Relaxed structures from a DFT study of these cases:
- an O vacancy with added N near the interface of amorphous HfO2 on amorphous In3GaZn2O8
- an O vacancy near the interface of amorphous HfO2 on amorphous In3GaZn2O8

They can include metastable forms and reference structures, such as a clean host or a free molecule. Learned potentials proposed many of the starting structures, and made any amorphous part.

A periodic cell (Ga10Hf40In30NO159Zn20, charge +1), relaxed in r2SCAN:
260
Lattice="11 0 0 0 11 0 0 0 26.6804" pbc="T T T"
N 7.834 1.033 0.051
O 6.075 8.483 0.054
In 1.719 9.203 0.184
O 4.374 5.768 0.334
O 4.562 0.195 0.587
O 3.46 8.251 0.688
Ga 0.812 4.072 0.752
O 10.463 5.426 0.908
O 7.238 10.932 0.864
In 9.644 1.796 0.991
Zn 5.254 1.909 1.096
O 0.36 7.806 1.127
O 7.032 5.263 1.431
Zn 6.829 7.26 1.416
O 8.747 7.497 1.659
In 2.075 0.953 1.774
In 9.833 9.362 1.787
O 0.814 10.245 1.846
O 0.621 2.532 1.874
In 4.805 9.555 1.863
O 1.904 5.072 1.967
In 3.65 6.522 2.107
O 3.624 2.222 2.421
In 8.899 5.283 2.368
Ga 0.736 6.487 2.424
O 9.258 0.253 2.526
Zn 5.941 4.152 2.556
Zn 7.308 0.497 2.745
O 6.414 2.318 2.686
O 5.373 7.659 2.736
O 9.204 3.197 2.774
O 3.161 10.456 2.96
Zn 3.024 3.814 3.295
O 2.121 7.393 3.263
O 4.582 5.077 3.481
O 5.789 10.602 3.524
O 10.488 5.98 3.661
In 1.595 9.315 3.731
Zn 4.279 0.901 3.819
O 10.365 9.084 3.913
In 0.027 3.327 4.011
Zn 7.852 2.617 4.077
O 7.851 5.603 4.229
O 0.643 1.282 4.346
In 9.942 0.089 4.583
In 5.748 6.622 4.665
In 9.248 7.405 4.667
O 1.854 4 4.772
O 7.297 8.118 4.821
O 7.974 0.714 4.905
In 6.612 9.918 5.38
O 3.505 1.324 5.485
O 9.756 3.681 5.616
O 3.819 6.943 5.669
O 7.047 3.135 5.758
O 1.855 9.338 5.794
Ga 8.059 4.714 5.902
In 2.604 5.287 6.23
In 1.541 1.119 6.26
O 6.313 5.58 6.376
O 4.747 9.708 6.376
O 10.634 0.01 6.565
O 9.877 7.951 6.561
Ga 3.346 8.479 6.558
Ga 4.254 0.423 6.92
Zn 5.483 3.607 6.911
In 7.613 1.441 6.996
Zn 0.319 9.153 7.011
O 7.484 10.366 7.21
O 5.556 1.582 7.431
O 3.819 4.272 7.518
O 8.823 5.327 7.479
O 0.995 5.545 7.463
In 10.572 3.979 7.662
O 2.729 0.3 7.912
O 0.851 2.261 7.921
Ga 9.132 7.071 7.958
O 9.085 2.339 8.084
Zn 6.32 6.098 8.195
O 2.833 8.09 8.286
In 10.307 0.579 8.585
O 6.324 4.102 8.808
O 7.522 7.577 8.754
O 0.5 9.761 8.883
Zn 1.455 6.718 8.981
In 7.025 9.69 9.111
O 10.412 7.036 9.289
Zn 5.412 1.318 9.45
Zn 2.116 1.954 9.368
In 2.631 9.802 9.538
In 4.303 4.469 9.586
O 4.974 10.383 9.593
O 7.288 1.203 9.681
In 8.016 3.381 9.749
O 9.051 10.036 9.74
O 10.049 4.252 9.8
O 5.257 6.444 9.839
O 3.977 2.448 9.887
O 2.631 5.65 10.239
Ga 10.51 8.802 10.273
O 10.43 1.21 10.529
O 2.307 0.466 10.743
O 1.336 8.012 10.728
Ga 9.8 5.917 10.783
In 7 7.073 11.018
In 3.732 7.209 11.108
O 1.647 2.969 11.198
O 8 5.269 11.161
O 6.647 9.102 11.183
In 8.522 0.578 11.252
O 9.164 7.668 11.337
In 10.598 3.043 11.592
O 3.538 9.171 11.601
Ga 5.146 10.133 11.569
O 8.483 2.701 11.758
Zn 0.763 0.392 11.858
In 3.554 1.925 11.936
O 4.053 4.085 12.079
In 2.022 4.797 12.117
O 10.802 9.7 12.087
O 5.434 0.899 12.221
O 10.862 5.25 12.186
O 5.376 6.776 12.54
In 1.332 8.353 12.804
Zn 8.047 4.222 12.895
O 8.067 10.711 13.043
In 9.121 8.806 13.106
O 10.805 1.519 13.153
O 2.579 6.599 13.203
Ga 4.982 5.111 13.253
O 2.597 0.994 13.569
O 5.201 9.862 13.673
O 6.394 4.101 13.786
O 10.699 7.515 13.891
O 1.221 3.938 13.965
Zn 5.863 8.054 13.982
O 7.712 7.69 14.052
Hf 6.357 0.426 14.212
Zn 3.375 10.369 14.334
O 9.188 4.606 14.409
Hf 10.967 5.599 14.384
Zn 9.764 0.724 14.667
Hf 1.17 2.038 14.685
O 2.231 8.772 14.694
O 4.31 5.292 14.993
O 5.187 1.934 15.077
Hf 3.141 6.981 15.341
O 8.072 0.422 15.397
O 0.471 10.95 15.371
Zn 8.278 6.705 15.55
O 10.417 2.427 15.661
O 4.892 7.978 15.668
Hf 5.81 3.893 15.756
O 1.484 5.923 15.841
O 2.457 2.382 16.219
O 5.842 10.766 16.172
O 9.99 5.954 16.265
O 3.107 10.721 16.29
O 7.473 2.795 16.363
Hf 9.238 3.864 16.419
O 6.948 5.441 16.375
Hf 1.35 9.739 16.642
Hf 4.331 1.211 16.83
O 7.634 7.94 17.03
Hf 5.812 8.939 17.195
Hf 7.783 0.911 17.312
O 4.655 3.416 17.343
O 2.527 7.824 17.307
O 10.807 8.288 17.357
O 0.131 4.107 17.586
O 9.486 10.674 17.644
Hf 0.639 6.416 17.657
Hf 2.009 3.311 17.904
O 9.233 2.065 18.242
O 8.611 4.629 18.217
O 5.931 1.277 18.299
Hf 7.062 6.013 18.339
Hf 9.039 8.799 18.306
O 5.302 7.38 18.417
O 4.492 9.891 18.538
O 7.226 10.027 18.499
O 1.291 10.654 18.463
O 3.353 1.877 18.663
O 2.187 5.176 18.713
O 0.88 2.122 19.11
Hf 10.48 0.545 19.214
Hf 3.564 8.129 19.294
Hf 5.221 2.997 19.423
Hf 10.043 3.658 19.412
O 5.979 4.814 19.371
O 10.675 5.852 19.497
O 8.355 7.17 19.459
O 1.453 7.696 19.712
O 9.999 9.46 19.99
Hf 5.918 10.725 20.024
Hf 2.508 0.642 20.06
O 6.808 2.403 20.487
Hf 1.527 5.76 20.627
O 3.607 6.602 20.643
O 4.513 1.041 20.713
O 9.814 1.922 20.696
O 8.719 4.475 20.739
O 2.737 9.666 20.705
O 0.645 0.157 20.983
O 0.489 3.98 21.017
O 5.16 9.089 20.96
O 4.256 3.686 21.122
Hf 9.311 6.322 21.104
Hf 0.709 9.052 21.163
O 7.428 10.706 21.3
O 2.294 1.908 21.681
O 0.109 6.963 21.879
Hf 0.318 2.124 22.038
Hf 7.489 3.433 21.966
O 8.024 7.581 22.03
Hf 4.395 5.491 22.178
O 6.409 5.152 22.387
O 2.267 5.613 22.533
Hf 8.21 9.499 22.55
Hf 4.123 2.154 22.628
Hf 3.924 9.128 22.561
O 1.96 8.558 22.812
O 10.209 9.387 22.76
O 4.169 0.037 23.093
O 8.876 5.373 23.082
O 6.168 2.324 23.243
O 8.878 2.584 23.277
O 4.787 7.333 23.254
O 4.064 4.079 23.632
O 0.577 0.672 23.679
Hf 7.254 6.551 23.736
O 0.421 3.246 23.77
Hf 1.361 6.859 23.795
O 7.166 8.613 24.145
O 8.551 10.856 24.199
O 3.176 1.873 24.524
Hf 9.732 4.179 24.508
Hf 10.502 10.26 24.635
Hf 7.466 1.721 24.687
O 3.772 9.195 24.847
O 10.941 5.897 24.896
O 6.069 0.202 25.004
O 5.802 5.853 25.037
O 2.834 6.354 25.062
Hf 4.047 0.151 25.236
Hf 1.121 1.916 25.236
O 0.539 8.485 25.205
O 8.043 3.522 25.464
O 8.384 6.359 25.477
Hf 3.849 4.327 25.597
Hf 4.515 7.4 25.585
Hf 7.362 9.848 25.817
O 10.721 0.614 26.117
O 10.604 3.169 26.193
O 2.191 0.255 26.298
O 5.303 3.178 26.334
O 2.167 3.504 26.286
Zn 6.748 4.657 26.304
Hf 10.027 7.091 26.311
O 9.298 9.171 26.255

A periodic cell (Ga10Hf40In30NO159Zn20, charge +1), relaxed in r2SCAN:
260
Lattice="11 0 0 0 11 0 0 0 26.6804" pbc="T T T"
O 5.239 3.346 0.047
O 4.373 5.822 0.313
In 1.751 9.215 0.256
O 4.118 0.176 0.558
Ga 0.834 4.082 0.725
O 3.543 8.323 0.683
O 10.426 5.417 0.891
Zn 4.834 1.833 1.17
In 9.487 2.054 1.202
O 0.333 7.799 1.152
O 6.817 10.005 1.219
O 7.079 5.428 1.353
Zn 6.865 7.498 1.543
In 9.805 9.413 1.781
O 0.788 10.32 1.785
O 1.933 5.095 1.906
O 0.47 2.699 1.982
Zn 5.767 4.139 1.968
In 4.775 9.662 1.978
In 3.678 6.579 2.083
O 8.688 7.631 2.266
O 6.425 2.267 2.373
In 8.831 5.355 2.417
Ga 0.729 6.452 2.413
O 9.18 0.304 2.535
Zn 7.199 0.4 2.473
In 1.717 1.051 2.479
O 3.462 2.203 2.61
O 5.325 7.73 2.793
O 9.038 3.275 2.892
O 3.06 10.446 3.164
O 4.672 5.051 3.313
O 2.114 7.352 3.253
Zn 3.056 3.939 3.354
O 5.71 10.767 3.641
O 10.529 5.865 3.666
In 1.568 9.197 3.87
O 10.413 9.184 3.947
Zn 4.217 0.915 3.989
Zn 7.507 2.54 3.983
In 10.94 3.592 4.084
O 0.603 1.376 4.333
O 7.874 5.676 4.308
In 9.124 7.514 4.539
In 9.863 0.169 4.588
In 5.732 6.581 4.656
O 1.847 4.062 4.803
O 7.917 0.752 4.946
O 7.171 8.136 4.968
In 6.56 9.979 5.423
O 3.417 1.397 5.605
O 6.993 3.146 5.727
O 9.741 3.717 5.727
O 3.797 6.936 5.687
Ga 8.035 4.709 5.918
O 1.835 9.255 5.909
In 1.474 1.185 6.324
In 2.576 5.311 6.303
O 6.241 5.533 6.385
O 4.698 9.749 6.44
O 10.623 0.056 6.548
O 9.818 7.936 6.484
Ga 3.364 8.456 6.64
Zn 5.44 3.617 6.92
Ga 4.192 0.444 7.011
In 7.586 1.482 6.992
Zn 0.226 9.149 7.002
O 7.483 10.405 7.243
O 5.529 1.593 7.449
O 8.727 5.329 7.541
O 0.955 5.582 7.507
O 3.767 4.241 7.559
In 10.532 4.019 7.728
Ga 9.091 7.09 7.914
O 2.655 0.321 7.973
O 0.803 2.298 7.972
O 9.049 2.347 8.116
Zn 6.341 6.08 8.193
O 2.888 8.067 8.379
In 10.253 0.583 8.598
O 7.495 7.602 8.749
O 6.299 4.082 8.824
O 0.448 9.759 8.867
Zn 1.426 6.743 9.02
In 6.991 9.706 9.117
O 10.357 7.054 9.271
Zn 2.085 1.959 9.404
Zn 5.405 1.337 9.476
In 4.295 4.463 9.607
In 2.576 9.806 9.561
O 4.939 10.403 9.606
O 7.269 1.219 9.726
In 7.991 3.384 9.779
O 10.034 4.257 9.832
O 5.266 6.426 9.838
O 9.02 10.047 9.762
O 3.954 2.443 9.907
O 2.627 5.662 10.252
Ga 10.468 8.805 10.272
O 10.416 1.217 10.541
O 1.29 8.023 10.717
O 2.289 0.462 10.778
Ga 9.786 5.928 10.784
In 6.998 7.081 11.006
In 3.753 7.223 11.07
O 1.637 2.975 11.215
O 7.989 5.274 11.168
O 6.607 9.1 11.178
In 8.511 0.586 11.273
O 9.147 7.673 11.349
In 10.592 3.049 11.616
O 3.505 9.163 11.622
Ga 5.116 10.138 11.574
O 8.482 2.707 11.788
Zn 0.739 0.388 11.867
In 3.55 1.929 11.951
O 4.053 4.087 12.082
In 2.024 4.809 12.117
O 10.791 9.7 12.096
O 5.425 0.899 12.234
O 10.862 5.267 12.187
O 5.372 6.778 12.534
In 1.346 8.361 12.794
Zn 8.052 4.243 12.903
O 8.051 10.692 13.044
In 9.13 8.803 13.123
O 10.808 1.513 13.166
O 2.57 6.6 13.21
Ga 4.985 5.115 13.251
O 2.613 0.998 13.586
O 5.201 9.855 13.667
O 6.397 4.106 13.786
O 10.714 7.529 13.9
O 1.227 3.936 13.961
Zn 5.872 8.052 13.969
O 7.72 7.688 14.063
Hf 6.37 0.412 14.206
Zn 3.385 10.367 14.331
O 9.206 4.614 14.406
Hf 10.989 5.612 14.378
Zn 9.793 0.709 14.686
Hf 1.188 2.042 14.683
O 2.244 8.774 14.693
O 4.325 5.288 14.995
O 5.215 1.928 15.08
Hf 3.162 6.983 15.334
O 8.097 0.409 15.397
O 0.5 10.944 15.38
Zn 8.304 6.696 15.548
O 10.435 2.418 15.658
O 4.92 7.97 15.666
Hf 5.829 3.89 15.752
O 1.512 5.914 15.825
O 2.486 2.364 16.212
O 5.867 10.745 16.158
O 10.023 5.954 16.259
O 3.137 10.706 16.291
O 7.497 2.793 16.359
Hf 9.264 3.859 16.401
O 6.972 5.436 16.373
Hf 1.384 9.724 16.639
Hf 4.361 1.191 16.82
O 7.678 7.933 17.035
Hf 5.854 8.928 17.181
Hf 7.825 0.908 17.306
O 4.664 3.411 17.338
O 2.555 7.811 17.293
O 10.842 8.281 17.365
O 0.185 4.1 17.564
Hf 0.683 6.411 17.638
O 9.527 10.659 17.648
Hf 2.065 3.304 17.892
O 9.286 2.059 18.209
O 8.656 4.625 18.198
O 5.966 1.261 18.277
Hf 7.102 6.002 18.335
Hf 9.079 8.783 18.318
O 5.348 7.363 18.406
O 4.54 9.88 18.524
O 7.272 10.023 18.501
O 1.335 10.64 18.467
O 3.394 1.86 18.66
O 2.244 5.171 18.696
O 0.93 2.121 19.11
Hf 10.532 0.536 19.197
Hf 3.639 8.122 19.305
Hf 5.264 2.971 19.397
Hf 10.092 3.652 19.373
O 6.025 4.785 19.354
O 10.728 5.856 19.47
O 8.398 7.15 19.459
O 1.528 7.691 19.712
O 10.036 9.439 20.016
Hf 5.977 10.71 20.02
Hf 2.554 0.634 20.065
O 6.867 2.364 20.436
Hf 1.59 5.75 20.6
O 3.68 6.583 20.65
O 4.562 1.021 20.707
O 9.844 1.911 20.656
O 8.768 4.456 20.704
O 2.795 9.668 20.717
O 5.2 9.046 20.907
O 0.688 0.151 20.972
O 0.523 3.991 20.987
O 4.333 3.646 21.121
Hf 9.376 6.293 21.09
Hf 0.781 9.037 21.151
O 7.438 10.664 21.349
O 2.346 1.883 21.706
Hf 7.529 3.411 21.912
O 0.186 6.929 21.865
Hf 0.34 2.144 21.991
O 8.094 7.543 22.025
Hf 4.453 5.444 22.178
O 6.471 5.129 22.335
O 2.336 5.545 22.493
Hf 8.336 9.465 22.546
Hf 4.199 2.125 22.618
Hf 4.022 9.083 22.55
O 2.057 8.523 22.811
O 10.356 9.321 22.779
O 8.917 5.337 23.047
O 4.298 0.01 23.1
O 6.266 2.244 23.194
O 8.98 2.577 23.2
O 4.928 7.296 23.216
O 0.434 0.785 23.603
O 4.136 3.996 23.635
O 0.486 3.287 23.746
Hf 7.279 6.543 23.708
Hf 1.441 6.801 23.759
O 7.295 8.614 24.126
O 8.674 10.762 24.149
Hf 9.737 4.17 24.492
Hf 7.685 1.6 24.555
O 3.203 1.832 24.569
Hf 10.751 10.199 24.592
O 0.04 5.797 24.849
O 3.921 9.136 24.786
O 5.807 5.706 24.951
O 2.91 6.252 24.993
Hf 4.053 0.082 25.195
Hf 1.154 1.964 25.156
O 0.599 8.321 25.21
O 6.158 0.297 25.276
O 8.038 3.415 25.423
O 8.496 6.186 25.429
Hf 3.893 4.351 25.601
Hf 4.615 7.359 25.568
O 1.711 10.89 25.63
Hf 7.422 9.761 25.942
O 10.203 0.492 26.095
O 10.654 3.099 26.184
Zn 6.957 4.787 26.227
Hf 10.166 7.016 26.218
O 2.194 3.49 26.273
O 9.296 8.944 26.336
N 8.734 0.781 26.393
O 6.281 8.081 26.44

A periodic cell (Ga10Hf40In30NO159Zn20, charge +1), relaxed in r2SCAN:
260
Lattice="11 0 0 0 11 0 0 0 26.6804" pbc="T T T"
O 5.227 3.335 0.009
O 4.301 5.779 0.299
In 1.676 9.258 0.316
O 4.847 0.106 0.532
Zn 6.013 1.659 0.629
O 3.46 8.303 0.681
Ga 0.819 4.114 0.762
O 10.453 5.412 0.944
In 9.638 1.901 1.042
O 0.271 7.842 1.144
O 7.571 10.084 1.151
O 6.913 5.212 1.487
Zn 6.765 7.231 1.472
O 8.71 7.392 1.563
In 9.62 9.418 1.753
O 0.488 2.687 1.949
O 0.712 10.295 1.918
Zn 5.478 3.912 2.041
O 1.885 5.111 1.984
In 4.715 9.592 1.979
In 3.614 6.544 2.084
In 1.796 1.078 2.385
In 8.785 5.29 2.377
Ga 0.667 6.494 2.411
O 9.276 0.432 2.524
O 3.439 2.322 2.519
Zn 7.291 0.32 2.646
O 6.25 2.134 2.622
O 5.323 7.679 2.738
O 9.069 3.245 2.839
O 3.093 10.481 3.034
O 2.067 7.401 3.232
Zn 2.948 3.914 3.421
O 4.573 5.05 3.372
O 5.753 10.598 3.577
Zn 4.453 1.119 3.691
O 10.461 5.934 3.673
In 1.512 9.278 3.753
O 10.225 9.113 3.877
Zn 7.61 2.572 3.964
In 10.9 3.522 4.037
O 0.638 1.361 4.284
O 7.875 5.652 4.292
In 9.911 0.15 4.571
In 5.736 6.525 4.617
In 9.2 7.408 4.701
O 7.229 8.088 4.837
O 7.933 0.691 4.898
O 1.765 3.978 4.905
O 3.513 1.343 5.394
In 6.586 9.896 5.403
O 7.013 3.12 5.716
O 9.736 3.708 5.711
O 3.805 6.901 5.657
O 1.821 9.234 5.79
Ga 8.034 4.689 5.917
In 1.56 1.315 6.224
In 2.577 5.304 6.308
O 6.256 5.525 6.379
O 4.72 9.696 6.395
O 10.694 0.094 6.518
Ga 3.342 8.446 6.547
O 9.852 7.995 6.572
Ga 4.22 0.433 6.834
Zn 5.454 3.595 6.907
In 7.604 1.444 6.954
Zn 0.306 9.202 7.001
O 7.484 10.369 7.219
O 5.539 1.562 7.401
O 3.776 4.219 7.548
O 8.761 5.363 7.503
O 0.962 5.594 7.514
In 10.54 4.029 7.708
O 2.708 0.363 7.859
O 0.836 2.324 7.936
Ga 9.109 7.107 7.966
O 9.049 2.334 8.097
Zn 6.343 6.088 8.187
O 2.851 8.096 8.295
In 10.315 0.606 8.563
O 6.312 4.087 8.808
O 7.495 7.602 8.761
O 0.497 9.787 8.87
Zn 1.444 6.76 9.017
In 7.011 9.721 9.12
O 10.379 7.055 9.302
Zn 5.382 1.306 9.402
Zn 2.123 1.981 9.361
In 2.645 9.842 9.489
In 4.308 4.472 9.599
O 4.928 10.38 9.611
O 7.252 1.175 9.707
O 9.054 10.042 9.739
In 7.99 3.364 9.763
O 10.023 4.26 9.816
O 5.265 6.439 9.839
O 3.98 2.452 9.899
O 2.642 5.666 10.25
Ga 10.506 8.82 10.271
O 10.427 1.222 10.518
O 2.308 0.476 10.726
O 1.318 8.02 10.716
Ga 9.783 5.929 10.794
In 7.001 7.091 11.013
In 3.75 7.23 11.091
O 1.648 2.978 11.202
O 7.986 5.275 11.171
O 6.627 9.119 11.184
In 8.526 0.573 11.251
O 9.147 7.678 11.355
In 10.597 3.05 11.592
O 3.511 9.174 11.636
Ga 5.124 10.14 11.582
Zn 0.763 0.398 11.836
O 8.481 2.699 11.766
In 3.559 1.928 11.938
O 4.06 4.088 12.087
In 2.03 4.808 12.116
O 10.809 9.709 12.087
O 5.427 0.897 12.249
O 10.864 5.258 12.184
O 5.382 6.785 12.547
In 1.36 8.372 12.792
Zn 8.051 4.23 12.897
O 10.815 1.518 13.147
In 9.139 8.81 13.12
O 8.081 10.715 13.051
O 2.578 6.603 13.214
Ga 4.993 5.116 13.255
O 2.603 0.992 13.569
O 5.207 9.855 13.688
O 6.402 4.104 13.798
O 10.723 7.531 13.89
O 1.229 3.942 13.966
Zn 5.873 8.052 13.999
O 7.726 7.712 14.081
Hf 6.371 0.415 14.216
Zn 3.383 10.371 14.338
O 9.203 4.617 14.403
Hf 10.986 5.614 14.376
Zn 9.774 0.717 14.657
Hf 1.177 2.042 14.676
O 2.241 8.775 14.706
O 4.326 5.293 14.998
O 5.211 1.928 15.091
Hf 3.16 6.985 15.341
O 8.091 0.418 15.409
O 0.485 10.95 15.377
Zn 8.296 6.712 15.562
O 10.421 2.418 15.654
O 4.911 7.976 15.694
Hf 5.822 3.89 15.762
O 1.506 5.926 15.836
O 2.472 2.362 16.212
O 5.865 10.75 16.182
O 10.014 5.96 16.259
O 3.128 10.704 16.306
O 7.49 2.798 16.374
Hf 9.256 3.867 16.401
O 6.964 5.441 16.38
Hf 1.361 9.738 16.642
Hf 4.35 1.195 16.83
O 7.659 7.947 17.051
Hf 5.838 8.938 17.22
Hf 7.807 0.91 17.32
O 4.647 3.418 17.348
O 2.55 7.814 17.321
O 10.832 8.283 17.37
O 0.164 4.096 17.564
Hf 0.663 6.407 17.647
O 9.516 10.665 17.658
Hf 2.044 3.301 17.893
O 8.652 4.625 18.201
O 5.942 1.268 18.287
O 9.256 2.05 18.258
Hf 7.092 5.996 18.344
Hf 9.068 8.792 18.324
O 5.33 7.361 18.43
O 7.262 10.035 18.548
O 1.313 10.643 18.48
O 4.53 9.877 18.573
O 3.369 1.858 18.665
O 2.213 5.166 18.705
O 0.9 2.124 19.109
Hf 10.507 0.537 19.229
Hf 3.583 8.116 19.281
Hf 5.227 2.97 19.412
Hf 10.092 3.641 19.391
O 6.04 4.764 19.378
O 10.709 5.834 19.485
O 8.397 7.146 19.453
O 1.477 7.692 19.722
O 10.003 9.453 20.03
Hf 2.536 0.625 20.071
Hf 5.981 10.743 20.079
O 6.828 2.323 20.455
Hf 1.558 5.752 20.618
O 3.636 6.583 20.628
O 4.526 1.025 20.726
O 9.844 1.913 20.712
O 8.742 4.452 20.697
O 2.778 9.654 20.714
O 0.678 0.147 20.999
O 0.506 3.976 21.025
O 5.231 9.111 21.007
O 4.286 3.663 21.12
Hf 9.355 6.289 21.089
Hf 0.748 9.043 21.174
O 7.44 10.716 21.443
O 2.314 1.897 21.706
Hf 7.499 3.43 21.883
O 0.137 6.946 21.877
O 8.043 7.525 22
Hf 0.343 2.131 22.061
Hf 4.395 5.473 22.179
O 6.426 5.123 22.34
O 2.285 5.597 22.517
Hf 3.968 9.126 22.575
Hf 8.288 9.417 22.565
Hf 4.129 2.148 22.652
O 2.003 8.54 22.811
O 10.283 9.346 22.799
O 4.198 0.054 23.141
O 8.908 5.327 23.052
O 6.194 2.295 23.189
O 8.892 2.631 23.247
O 4.807 7.296 23.229
O 4.089 4.046 23.632
O 0.557 0.693 23.714
Hf 7.281 6.459 23.708
O 0.439 3.253 23.8
Hf 1.365 6.85 23.792
O 7.295 8.488 24.148
O 8.622 10.77 24.247
Hf 7.566 1.531 24.434
Hf 9.773 4.169 24.542
O 3.266 1.907 24.626
Hf 10.579 10.188 24.689
O 3.894 9.156 24.791
O 10.941 5.877 24.885
O 5.786 5.765 24.966
O 2.812 6.245 25.02
O 6.201 0.123 25.051
O 0.629 8.443 25.24
Hf 4.067 0.102 25.27
Hf 1.141 1.856 25.302
O 8.419 5.993 25.487
Hf 4.485 7.331 25.532
O 7.941 3.27 25.635
Hf 3.817 4.275 25.608
Hf 7.287 9.614 25.907
O 2.197 0.119 26.134
O 9.296 9.004 26.089
O 10.678 0.577 26.191
O 10.588 3.166 26.186
O 2.116 3.506 26.287
Zn 6.785 4.778 26.311
Hf 10.008 7.042 26.333
N 7.86 1.983 26.485
O 6.081 8.174 26.565
